Relaxed point defects in In2TeS4 (I4/m)

Each is one defect in a periodic cell, named by the atoms that it adds and removes. Nearby atoms may have rearranged, and its site needn't be the most stable one. Unless it was free, the lattice is the bulk crystal's, which may come from another functional.

P in place of one S atom (In16PS31Te8, charge -1), relaxed in r2SCAN+rVV10:
56
Lattice="7.2761 -7.2761 6.7571 7.2761 7.2761 6.7571 -7.2761 -7.2761 6.7571" pbc="T T T"
S 1.26 -2.331 3.356
S 2.324 1.282 3.417
In -0.005 -3.635 5.057
In 3.641 -0.046 5.071
S 4.921 -5.892 6.749
Te 7.265 -0.039 6.75
Te 0.011 -7.266 6.756
S -2.319 -5.959 6.757
S 1.308 -4.908 6.76
S -1.315 -2.354 6.757
S 5.997 -2.35 6.755
S 2.336 -1.34 6.761
S 4.918 1.26 6.756
S 5.799 4.761 6.756
In 3.698 -7.263 8.431
In -3.66 -7.234 8.439
In 7.367 -3.703 8.422
In 3.647 -0.045 8.445
In 7.221 3.647 8.411
In -0.006 -3.635 8.46
Te 3.627 -10.902 10.127
S 1.281 -9.581 10.102
S -2.334 -8.552 10.107
S 4.957 -8.555 10.15
S 2.339 -5.996 10.112
S -1.287 -4.962 10.13
Te 3.639 -3.63 10.136
S 2.322 1.285 10.093
S 5.987 2.315 10.145
S 5.983 -4.923 10.153
Te 10.908 -3.63 10.161
S 1.26 -2.331 10.161
S 8.561 -2.305 10.156
S 4.944 -1.275 10.171
S 9.615 1.279 10.157
In 0.096 -10.975 11.846
In 3.618 -7.27 11.823
In 7.269 -3.615 11.825
In 3.612 0.048 11.832
In 10.969 0.005 11.837
In -0.051 -3.631 11.864
Te 0.087 -14.383 13.525
P 1.455 -12.261 13.513
S 2.372 -8.608 13.519
Te 7.269 -7.273 13.511
S 4.913 -5.964 13.512
S 1.329 -4.907 13.518
S 8.576 -4.911 13.515
S 5.949 -2.338 13.51
S 2.361 -1.297 13.513
S 9.662 -1.294 13.517
In 3.628 -7.271 15.208
In 7.257 -3.621 15.2
S 4.963 -8.561 16.881
S 5.982 -4.926 16.882
Te 3.637 -3.634 16.873

P in place of one S atom (In16PS31Te8, charge +1), loosely relaxed in r2SCAN+rVV10:
56
Lattice="7.2761 -7.2761 6.7571 7.2761 7.2761 6.7571 -7.2761 -7.2761 6.7571" pbc="T T T"
S 1.279 -2.351 3.277
Te 3.649 3.644 3.444
S 2.225 1.32 3.566
In 0.078 -3.595 5.062
In 3.702 -0.027 5.078
Te 0.171 -7.231 6.759
S 5.048 -5.964 6.754
S -3.81 -5.389 6.759
S 1.431 -4.859 6.761
S 6.09 -2.45 6.751
S -1.271 -2.367 6.755
S 2.408 -1.339 6.76
Te 0.061 0.013 6.761
S 5.015 1.24 6.758
S 5.799 4.704 6.758
In 3.711 -0.034 8.441
In 7.203 3.519 8.441
In -4.028 -7.327 8.534
In 3.761 -7.193 8.486
In 0.069 -3.595 8.455
In 7.45 -3.631 8.494
S 2.229 1.318 9.945
S -2.359 -8.467 9.999
S -1.29 -4.986 10.037
S 1.326 -9.531 10.063
S 4.995 -8.585 10.138
S 2.394 -5.971 10.149
S 6.021 -4.905 10.136
S 9.671 1.309 10.116
Te 3.654 3.641 10.064
Te 3.683 -3.607 10.189
S 1.277 -2.354 10.238
S 8.598 -2.253 10.204
S 5.99 2.289 10.239
S 4.916 -1.193 10.285
In 3.241 -0.051 11.741
In 0.183 -10.913 11.773
In 3.698 -7.285 11.834
In -0.072 -3.758 11.834
In 7.315 -3.647 11.835
In 11.032 0.085 11.781
P 1.358 -12.401 13.518
S 2.452 -8.646 13.516
Te 0.079 -7.355 13.514
S 4.977 -5.951 13.508
S 1.325 -4.963 13.516
S 8.64 -4.919 13.516
S 6.089 -2.273 13.511
S 2.368 -1.536 13.519
S 9.581 -1.138 13.513
Te 0.029 -0.186 13.514
In 3.703 -7.279 15.19
In 7.311 -3.644 15.192
Te 3.688 -3.602 16.838
S 4.994 -8.583 16.89
S 6.022 -4.907 16.891

P in place of one S atom (In16PS31Te8, charge +3), loosely relaxed in r2SCAN+rVV10:
56
Lattice="7.2761 -7.2761 6.7571 7.2761 7.2761 6.7571 -7.2761 -7.2761 6.7571" pbc="T T T"
Te -3.494 -3.504 3.29
S 1.399 -2.256 3.368
Te 3.669 -3.608 3.462
S 2.343 1.272 3.487
Te 3.59 3.548 3.48
In 0.087 -3.574 5.08
In 3.675 -0.042 5.18
S 4.614 -6.021 6.382
S 6.322 -2.68 6.74
S -1.278 -2.306 6.73
S 5.993 5.05 6.688
S -2.235 -5.775 6.817
S 1.374 -4.888 6.791
S 5.032 1.25 6.794
Te 0 -7.226 6.855
S 2.391 -1.326 6.862
In 3.619 -7.282 8.41
In 0 -3.566 8.439
In 7.449 3.671 8.448
In 3.715 0.007 8.491
In -3.37 -7.061 8.605
In 7.285 -3.947 8.61
S 9.475 1.372 9.939
S 5.075 -8.452 10.046
S 2.354 -5.98 10.118
S -1.306 -4.995 10.069
S 2.417 1.406 10.13
S 6.081 2.417 10.108
S 1.353 -9.595 10.216
S -2.277 -8.577 10.221
Te 3.589 -3.59 10.217
S 8.519 -2.419 10.201
S 1.195 -2.28 10.214
S 4.976 -1.258 10.241
S 5.87 -4.973 10.325
In 10.167 -0.237 11.64
In 0.421 -11.231 11.812
In 3.735 -7.239 11.793
In -0.032 -3.787 11.792
In 3.844 0.282 11.797
In 7.156 -3.582 11.957
S 2.504 -8.607 13.501
Te 7.33 -7.219 13.519
S 4.986 -5.882 13.486
S 1.31 -4.951 13.478
P 0.864 -13.2 13.633
Te 0.148 -7.466 13.558
S 8.579 -4.859 13.56
S 2.087 -0.404 13.591
S 5.889 -2.267 13.654
S 9.551 -1.459 13.653
In 3.724 -7.155 15.158
In 7.31 -3.579 15.27
S 6.051 -5.003 16.918
S 4.751 -8.541 16.974
Te 6.454 -7.313 19.048

P in place of one S atom (In16PS31Te8, atomic moments summing to 0.6 μB), loosely relaxed in r2SCAN+rVV10:
56
Lattice="7.2761 -7.2761 6.7571 7.2761 7.2761 6.7571 -7.2761 -7.2761 6.7571" pbc="T T T"
Te 3.639 -3.622 3.381
S 1.271 -2.316 3.376
S 2.295 1.291 3.409
In 0.013 -3.624 5.084
In 3.625 -0.016 5.073
S 4.978 -5.953 6.731
Te 0.027 -7.26 6.785
S -2.314 -5.957 6.784
S 1.324 -4.903 6.784
S -1.322 -2.354 6.769
S 5.973 -2.354 6.766
S 2.334 -1.322 6.76
Te 7.247 -0.031 6.796
S 4.912 1.297 6.757
S 5.939 4.918 6.805
In 3.641 -0.031 8.441
In 3.723 -7.292 8.453
In -3.67 -7.227 8.451
In 7.298 -3.692 8.452
In -0.013 -3.631 8.47
In 7.264 3.625 8.455
Te 3.638 -10.907 10.134
S 1.286 -9.576 10.134
S -2.344 -8.542 10.115
S 2.347 -5.998 10.102
S 4.966 -1.284 10.141
S 2.346 1.274 10.127
S 4.976 -8.571 10.178
S -1.296 -4.95 10.155
S 5.965 -4.945 10.169
Te 3.633 -3.641 10.159
Te 10.886 -3.629 10.163
S 1.261 -2.323 10.161
S 8.542 -2.312 10.15
S 9.596 1.29 10.152
S 5.996 2.322 10.17
In 3.608 -7.278 11.829
In 7.257 -3.615 11.839
In 3.704 0.039 11.822
In 10.906 0 11.828
In 0.066 -10.938 11.853
In -0.037 -3.633 11.861
P 1.419 -12.29 13.549
S 2.351 -8.61 13.522
Te 7.254 -7.27 13.532
S 4.898 -5.963 13.515
S 1.311 -4.915 13.52
S 8.567 -4.907 13.525
S 5.953 -2.329 13.53
S 2.328 -1.27 13.484
S 9.665 -1.299 13.541
In 3.615 -7.268 15.208
In 7.267 -3.615 15.217
S 4.937 -8.555 16.894
S 5.982 -4.922 16.895
Te 7.389 -7.11 19.879

P in place of one S atom (In16PS31Te8, charge +2, atomic moments summing to 0.6 μB), loosely relaxed in r2SCAN+rVV10:
56
Lattice="7.2761 -7.2761 6.7571 7.2761 7.2761 6.7571 -7.2761 -7.2761 6.7571" pbc="T T T"
S 1.293 -2.355 3.271
Te 3.663 3.64 3.461
S 2.238 1.319 3.559
In 0.095 -3.59 5.064
In 3.709 -0.032 5.078
S 6.085 -2.452 6.748
Te 0.181 -7.212 6.758
S 5.063 -5.975 6.753
S -3.82 -5.384 6.762
S 1.451 -4.849 6.762
S -1.244 -2.334 6.756
S 2.409 -1.334 6.762
Te 0.074 0.039 6.763
S 5.031 1.237 6.756
S 5.805 4.7 6.76
In 3.717 -0.031 8.44
In -3.997 -7.334 8.539
In 3.759 -7.193 8.485
In 0.087 -3.59 8.454
In 7.441 -3.641 8.495
In 7.205 3.509 8.451
S -2.339 -8.477 10.007
S -1.281 -4.99 10.027
S 2.242 1.322 9.954
S 1.339 -9.534 10.076
S 5.003 -8.586 10.135
S 6.026 -4.909 10.149
S 9.683 1.311 10.109
Te 3.665 3.645 10.054
S 2.404 -5.961 10.156
Te 3.695 -3.604 10.189
S 1.291 -2.352 10.244
S 8.615 -2.259 10.186
S 4.933 -1.197 10.278
S 5.994 2.287 10.253
In 3.273 -0.05 11.741
In 0.174 -10.925 11.77
In 3.71 -7.283 11.833
In -0.071 -3.764 11.826
In 7.325 -3.625 11.835
In 11.032 0.078 11.781
P 1.349 -12.431 13.517
S 2.452 -8.65 13.512
Te 0.086 -7.371 13.516
S 4.989 -5.947 13.511
S 1.313 -4.989 13.516
S 8.659 -4.897 13.515
S 6.097 -2.252 13.509
S 2.374 -1.533 13.518
S 9.581 -1.135 13.514
Te 0.03 -0.21 13.511
In 3.715 -7.286 15.191
In 7.318 -3.625 15.188
Te 3.701 -3.608 16.837
S 5.004 -8.59 16.891
S 6.029 -4.912 16.877

One interstitial H atom (HIn16S32Te8, charge +1), loosely relaxed in r2SCAN+rVV10:
57
Lattice="7.2761 -7.2761 6.7571 7.2761 7.2761 6.7571 -7.2761 -7.2761 6.7571" pbc="T T T"
S 2.306 1.236 3.34
S 1.282 -2.366 3.377
Te 3.628 3.6 3.369
In 0.004 -3.671 5.082
In 3.615 -0.002 5.059
Te 7.234 0.003 6.748
S 4.991 -6.096 6.758
S -2.396 -6.018 6.753
S 1.323 -4.955 6.761
S -1.326 -2.392 6.753
S 5.856 -2.363 6.755
S 2.355 -1.322 6.757
Te 0 -0.03 6.764
S 4.909 1.324 6.755
S 6.015 4.868 6.756
Te 7.265 6.975 6.758
In -3.636 -7.361 8.447
In -0.002 -3.669 8.432
In 3.629 -7.319 8.455
In 7.173 -3.506 8.497
In 3.617 -0.001 8.452
In 7.31 3.521 8.498
S 1.287 -9.604 10.107
S 4.949 -8.608 10.141
S 2.326 -6.028 10.14
S -1.3 -5 10.107
S 6.009 -4.978 10.115
Te 3.634 -3.681 10.13
S 1.281 -2.366 10.133
S 4.956 -1.322 10.103
S 9.601 1.248 10.13
S -2.322 -8.596 10.165
S 8.563 -2.324 10.165
S 2.305 1.235 10.17
S 5.975 2.27 10.17
Te 3.629 3.595 10.158
Te 10.908 3.595 10.163
In -0.1 -10.79 11.777
In 3.658 -7.3 11.826
In 0.043 -3.752 11.777
In 7.286 -3.687 11.834
In 3.639 -0.089 11.819
In 10.895 -0.041 11.825
S 1.342 -12.045 13.519
H 2.359 -11.172 13.517
S 2.347 -8.58 13.52
S 4.922 -5.976 13.514
S 1.313 -4.985 13.519
S 8.606 -4.968 13.516
S 5.971 -2.393 13.515
S 2.399 -1.463 13.513
S 9.617 -1.353 13.521
Te 7.278 -0.041 13.505
In 3.666 -7.299 15.209
In 7.282 -3.689 15.197
S 4.949 -8.605 16.902
S 6.009 -4.982 16.918

One interstitial H atom (HIn16S32Te8, charge -1), loosely relaxed in r2SCAN+rVV10:
57
Lattice="7.2761 -7.2761 6.7571 7.2761 7.2761 6.7571 -7.2761 -7.2761 6.7571" pbc="T T T"
S 1.392 -2.405 3.36
S 2.315 1.277 3.36
In -0.033 -3.648 5.031
In 3.615 -0.009 5.065
S -2.386 -5.964 6.711
S 1.313 -4.955 6.689
S 5.917 -2.364 6.749
S 6 4.939 6.686
S 4.935 -6.07 6.81
S -1.264 -2.353 6.783
S 2.381 -1.357 6.75
Te 0.032 -0.01 6.784
Te 7.238 0.022 6.763
S 4.872 1.319 6.761
In -3.65 -7.277 8.409
In 0.036 -3.731 8.433
In 7.369 -3.505 8.402
In 3.806 -7.672 8.493
In 3.588 0.004 8.487
In 7.216 3.658 8.45
Te 3.301 -10.228 10.142
S 0.924 -9.391 10.125
S -2.362 -8.558 10.116
S 5.835 -8.145 10.103
H 6.726 -7.128 10.082
S 2.54 -6.193 10.12
S -1.27 -5.016 10.126
S 6.089 -4.777 10.114
Te 3.698 -3.741 10.12
Te -3.597 -3.608 10.107
S 1.306 -2.45 10.118
S 8.645 -2.257 10.132
S 4.972 -1.318 10.119
S 2.136 1.06 10.113
S 9.583 1.289 10.122
S 5.79 2.571 10.121
Te 10.896 3.603 10.123
In 3.782 -7.699 11.749
In 3.588 0.01 11.745
In -0.102 -10.966 11.806
In 0.039 -3.72 11.812
In 7.361 -3.534 11.843
In 10.915 0.034 11.819
S 4.925 -6.096 13.414
S 9.581 -1.322 13.402
S 1.327 -12.149 13.463
S 8.609 -4.888 13.532
S 5.928 -2.374 13.499
S 2.384 -1.347 13.486
Te 0.038 0.016 13.453
Te 7.259 0.002 13.478
S 2.276 -8.597 13.623
S 1.3 -4.944 13.564
In 3.634 -7.246 15.184
In 7.198 -3.7 15.197
S 4.951 -8.554 16.881
S 6.029 -5.09 16.875

One interstitial H atom (HIn16S32Te8, charge -3), loosely relaxed in r2SCAN+rVV10:
57
Lattice="7.2761 -7.2761 6.7571 7.2761 7.2761 6.7571 -7.2761 -7.2761 6.7571" pbc="T T T"
S 1.446 -2.423 3.301
S 2.304 1.273 3.366
In -0.155 -3.359 5.042
In 3.628 -0.023 5.056
S 5.08 -5.706 6.376
S 1.286 -4.872 6.583
S 5.951 4.867 6.634
S -2.475 -5.88 6.74
S 4.897 1.293 6.746
S 5.921 -2.342 6.779
S 2.397 -1.354 6.753
Te 7.293 -0.05 6.802
S -1.243 -2.296 7.004
In 3.873 -7.673 8.43
In -3.673 -7.263 8.408
In 7.279 -3.69 8.37
In 0.14 -3.77 8.469
In 3.658 -0.033 8.49
In 7.131 3.653 8.469
S 8.662 -2.299 9.889
S -2.354 -8.548 10.082
S -1.251 -5.038 10.122
Te -3.583 -3.597 10.084
S 2.137 1.036 10.059
S 9.578 1.301 10.053
S 6.146 -4.846 10.236
S 1.35 -2.486 10.194
S 5.047 -1.234 10.16
S 5.807 2.573 10.211
Te 3.223 -10.275 10.331
S 0.846 -9.484 10.305
Te 3.72 -3.826 10.258
S 5.988 -8.348 10.437
S 2.42 -6.04 10.367
H 6.922 -7.366 10.506
In 3.766 -7.706 11.693
In 3.597 0.058 11.738
In -0.481 -11.249 11.797
In 0.079 -3.816 11.845
In 7.507 -3.329 11.813
In 10.871 0.078 11.837
S 9.362 -1.405 13.108
S 1.257 -12.222 13.374
S 4.948 -6.095 13.392
Te 7.221 0.086 13.372
S 8.636 -4.836 13.494
S 5.93 -2.303 13.452
S 2.363 -1.309 13.483
S 2.312 -8.605 13.627
Te 7.324 -7.187 13.639
S 1.302 -4.948 13.661
In 7.286 -3.55 15.149
In 3.687 -7.244 15.165
S 6.04 -5.15 16.533
Te 3.616 -3.706 16.738
S 4.926 -8.553 16.905
Te 7.258 -7.266 20.144

One interstitial H atom (HIn16S32Te8, charge -2, atomic moments summing to 0.7 μB), loosely relaxed in r2SCAN+rVV10:
57
Lattice="7.2761 -7.2761 6.7571 7.2761 7.2761 6.7571 -7.2761 -7.2761 6.7571" pbc="T T T"
S 1.415 -2.409 3.313
S 2.303 1.287 3.359
In -0.119 -3.463 5.029
In 3.606 -0.007 5.058
S 4.993 -5.92 6.633
S 1.285 -4.896 6.609
S -2.453 -5.903 6.721
S 5.958 4.915 6.665
S 5.904 -2.363 6.779
S 2.378 -1.345 6.751
Te 7.254 -0.025 6.777
S 4.881 1.299 6.753
S -1.265 -2.305 6.904
In 3.885 -7.785 8.438
In -3.661 -7.263 8.409
In 0.087 -3.743 8.442
In 7.352 -3.592 8.39
In 7.166 3.639 8.448
In 3.623 -0.021 8.496
S 8.658 -2.263 10.033
S -2.364 -8.549 10.107
S 2.579 -6.165 10.123
S -1.263 -5.025 10.113
Te -3.585 -3.595 10.106
S 1.342 -2.479 10.145
S 5.01 -1.286 10.146
S 2.13 1.033 10.093
S 9.571 1.297 10.072
Te 3.253 -10.267 10.242
S 0.886 -9.422 10.229
S 6.137 -4.83 10.165
Te 3.733 -3.806 10.153
S 5.794 2.571 10.168
S 5.942 -8.252 10.34
H 6.848 -7.241 10.376
In 3.79 -7.707 11.715
In -0.285 -11.096 11.816
In 0.038 -3.741 11.816
In 7.423 -3.445 11.832
In 3.589 0.018 11.752
In 10.897 0.072 11.81
S 9.465 -1.317 13.264
S 1.293 -12.19 13.416
S 4.926 -6.079 13.406
Te 7.242 0.066 13.4
S 8.624 -4.847 13.531
S 5.93 -2.336 13.474
S 2.384 -1.345 13.497
S 2.294 -8.601 13.61
Te 7.308 -7.216 13.605
S 1.285 -4.949 13.588
In 3.653 -7.246 15.163
In 7.227 -3.612 15.187
S 6.039 -5.131 16.738
Te 3.603 -3.682 16.812
S 4.938 -8.548 16.881
Te 7.277 -7.271 20.178

One interstitial H atom (HIn16S32Te8, atomic moments summing to 0.6 μB), loosely relaxed in r2SCAN+rVV10:
57
Lattice="7.2761 -7.2761 6.7571 7.2761 7.2761 6.7571 -7.2761 -7.2761 6.7571" pbc="T T T"
S 1.276 -2.391 3.362
S 2.318 1.231 3.376
In 0.01 -3.702 5.067
In 3.624 -0.063 5.06
Te 7.241 0.022 6.732
S -2.37 -6.026 6.76
S 4.908 -6.028 6.753
S 1.32 -4.977 6.764
S -1.302 -2.412 6.754
S 5.928 -2.43 6.758
S 2.353 -1.38 6.76
Te 0.022 -0.054 6.765
S 4.894 1.251 6.76
S 5.739 4.658 6.753
Te 7.236 7.225 6.755
In -3.663 -7.349 8.439
In 3.647 -7.344 8.442
In 0.004 -3.699 8.449
In 7.201 3.61 8.436
In 7.249 -3.63 8.468
In 3.626 -0.063 8.46
S 1.286 -9.629 10.119
S -2.332 -8.613 10.133
S 4.964 -8.61 10.144
S 2.327 -6.046 10.122
S -1.297 -5.016 10.118
S 6.009 -5.005 10.121
Te -3.634 -3.695 10.131
Te 3.625 -3.692 10.136
S 4.946 -1.337 10.143
S 2.321 1.23 10.145
S 9.6 1.23 10.139
S 1.277 -2.39 10.151
S 8.562 -2.352 10.151
S 5.979 2.26 10.157
Te 3.641 3.58 10.153
Te 10.899 3.585 10.16
In -0.021 -10.908 11.807
In 3.689 -7.267 11.809
In -0.068 -3.667 11.835
In 7.285 -3.695 11.825
In 3.615 -0.076 11.839
In 10.909 -0.068 11.829
S 1.611 -11.897 13.519
H 2.351 -10.745 13.522
S 2.375 -8.507 13.518
S 4.961 -5.965 13.51
S 1.28 -4.956 13.519
S 8.605 -4.973 13.516
S 5.969 -2.418 13.518
S 2.329 -1.378 13.517
S 9.612 -1.376 13.519
Te 7.276 -0.061 13.492
In 3.697 -7.266 15.219
In 7.281 -3.701 15.208
S 4.963 -8.609 16.893
S 6.007 -5.007 16.918
